Relaxed structures: InAlS2Se

Biaxial strain was applied to InAlS2Se in the (010) plane. Positive strain is tensile. Indices refer to the conventional cell of the ordered crystal (Cmc21). The atoms and the rest of the lattice relaxed, so that the only stress is the imposed one.

InAlS2Se (Cmc21), relaxed in rev-vdW-DF2 (VASP):
{"group": "Cmc2_1", "cell": {"a": 3.871, "b": 19.514, "c": 6.234}, "sites": [["Al", "4a", 0, 0.3822, 0.555], ["In", "4a", 0, 0.1672, 0.4996], ["S", "4a", 0, 0.2798, 0.7381], ["S", "4a", 0, 0.3923, 0.198], ["Se", "4a", 0, 0.0596, 0.2046]]}

InAlS2Se (Cmc21), relaxed in r2SCAN+D3(BJ) (VASP):
{"group": "Cmc2_1", "cell": {"a": 3.841, "b": 19.561, "c": 6.193}, "sites": [["Al", "4a", 0, 0.3818, 0.5559], ["In", "4a", 0, 0.1682, 0.4986], ["S", "4a", 0, 0.28, 0.7371], ["S", "4a", 0, 0.3895, 0.1994], ["Se", "4a", 0, 0.0615, 0.2043]]}

InAlS2Se (Cmc21), -1.5% biaxial strain in the (010) plane, relaxed in HSE06+D3 (VASP):
{"group": "Cmc2_1", "cell": {"a": 3.781, "b": 20.142, "c": 6.091}, "sites": [["Al", "4a", 0, 0.3802, 0.9423], ["In", "4a", 0, 0.1702, 0.0018], ["S", "4a", 0, 0.2802, 0.7655], ["S", "4a", 0, 0.3873, 0.3031], ["Se", "4a", 0, 0.064, 0.292]]}

InAlS2Se (Cmc21), -1.5% biaxial strain in the (010) plane, relaxed in rev-vdW-DF2 (VASP):
{"group": "Cmc2_1", "cell": {"a": 3.813, "b": 19.778, "c": 6.14}, "sites": [["Al", "4a", 0, 0.3828, 0.9433], ["In", "4a", 0, 0.168, 0.0006], ["S", "4a", 0, 0.2804, 0.7651], ["S", "4a", 0, 0.3926, 0.3037], ["Se", "4a", 0, 0.0591, 0.2919]]}

InAlS2Se (Cmc21), -1.5% biaxial strain in the (010) plane, relaxed in r2SCAN+D3(BJ) (VASP):
{"group": "Cmc2_1", "cell": {"a": 3.784, "b": 19.812, "c": 6.1}, "sites": [["Al", "4a", 0, 0.3824, 0.9423], ["In", "4a", 0, 0.1689, 0.0016], ["S", "4a", 0, 0.2806, 0.7661], ["S", "4a", 0, 0.3898, 0.3023], ["Se", "4a", 0, 0.0608, 0.2923]]}

InAlS2Se (Cmc21), +1.5% biaxial strain in the (010) plane, relaxed in HSE06+D3 (VASP):
{"group": "Cmc2_1", "cell": {"a": 3.896, "b": 19.647, "c": 6.277}, "sites": [["Al", "4a", 0, 0.3786, 0.9459], ["In", "4a", 0, 0.1687, 0.0006], ["S", "4a", 0, 0.2789, 0.7598], ["S", "4a", 0, 0.3866, 0.2998], ["Se", "4a", 0, 0.0657, 0.2987]]}

InAlS2Se (Cmc21), +1.5% biaxial strain in the (010) plane, relaxed in rev-vdW-DF2 (VASP):
{"group": "Cmc2_1", "cell": {"a": 3.929, "b": 19.265, "c": 6.327}, "sites": [["Al", "4a", 0, 0.3816, 0.9467], ["In", "4a", 0, 0.1664, 0.9998], ["S", "4a", 0, 0.2792, 0.7594], ["S", "4a", 0, 0.3921, 0.3002], ["Se", "4a", 0, 0.0602, 0.2986]]}

InAlS2Se (Cmc21), +1.5% biaxial strain in the (010) plane, relaxed in r2SCAN+D3(BJ) (VASP):
{"group": "Cmc2_1", "cell": {"a": 3.899, "b": 19.317, "c": 6.286}, "sites": [["Al", "4a", 0, 0.3811, 0.9457], ["In", "4a", 0, 0.1674, 0.0007], ["S", "4a", 0, 0.2794, 0.7602], ["S", "4a", 0, 0.3892, 0.299], ["Se", "4a", 0, 0.0621, 0.299]]}

InAlS2Se (Cmc21), +3% biaxial strain in the (010) plane, relaxed in HSE06+D3 (VASP):
{"group": "Cmc2_1", "cell": {"a": 3.954, "b": 19.391, "c": 6.37}, "sites": [["Al", "4a", 0, 0.3781, 0.9476], ["In", "4a", 0, 0.1679, 0.9992], ["S", "4a", 0, 0.2784, 0.7581], ["S", "4a", 0, 0.3867, 0.2982], ["Se", "4a", 0, 0.0664, 0.3015]]}

InAlS2Se (Cmc21), +3% biaxial strain in the (010) plane, relaxed in rev-vdW-DF2 (VASP):
{"group": "Cmc2_1", "cell": {"a": 3.987, "b": 19.033, "c": 6.421}, "sites": [["Al", "4a", 0, 0.381, 0.5518], ["In", "4a", 0, 0.1657, 0.5013], ["S", "4a", 0, 0.2787, 0.7424], ["S", "4a", 0, 0.3919, 0.2015], ["Se", "4a", 0, 0.061, 0.1984]]}

InAlS2Se (Cmc21), +3% biaxial strain in the (010) plane, relaxed in r2SCAN+D3(BJ) (VASP):
{"group": "Cmc2_1", "cell": {"a": 3.956, "b": 19.086, "c": 6.379}, "sites": [["Al", "4a", 0, 0.3805, 0.5527], ["In", "4a", 0, 0.1666, 0.5004], ["S", "4a", 0, 0.2789, 0.7417], ["S", "4a", 0, 0.389, 0.2026], ["Se", "4a", 0, 0.0629, 0.1979]]}

InAlS2Se (Cmc21), +3% biaxial strain in the (010) plane, other dimensions held, relaxed in HSE06+D3 (VASP):
{"group": "Cmc2_1", "cell": {"a": 3.954, "b": 19.878, "c": 6.37}, "sites": [["Al", "4a", 0, 0.3756, 0.9473], ["In", "4a", 0, 0.1696, 0.9993], ["S", "4a", 0, 0.2781, 0.7587], ["S", "4a", 0, 0.3838, 0.2982], ["Se", "4a", 0, 0.0701, 0.3013]]}

InAlS2Se (Cmc21), +3% biaxial strain in the (010) plane, other dimensions held, relaxed in rev-vdW-DF2 (VASP):
{"group": "Cmc2_1", "cell": {"a": 3.987, "b": 19.516, "c": 6.421}, "sites": [["Al", "4a", 0, 0.3788, 0.5521], ["In", "4a", 0, 0.1674, 0.5014], ["S", "4a", 0, 0.2786, 0.7414], ["S", "4a", 0, 0.3892, 0.2015], ["Se", "4a", 0, 0.0644, 0.199]]}

InAlS2Se (Cmc21), +3% biaxial strain in the (010) plane, other dimensions held, relaxed in r2SCAN+D3(BJ) (VASP):
{"group": "Cmc2_1", "cell": {"a": 3.956, "b": 19.557, "c": 6.379}, "sites": [["Al", "4a", 0, 0.3782, 0.553], ["In", "4a", 0, 0.1682, 0.5005], ["S", "4a", 0, 0.2787, 0.7409], ["S", "4a", 0, 0.3864, 0.2026], ["Se", "4a", 0, 0.0664, 0.1984]]}
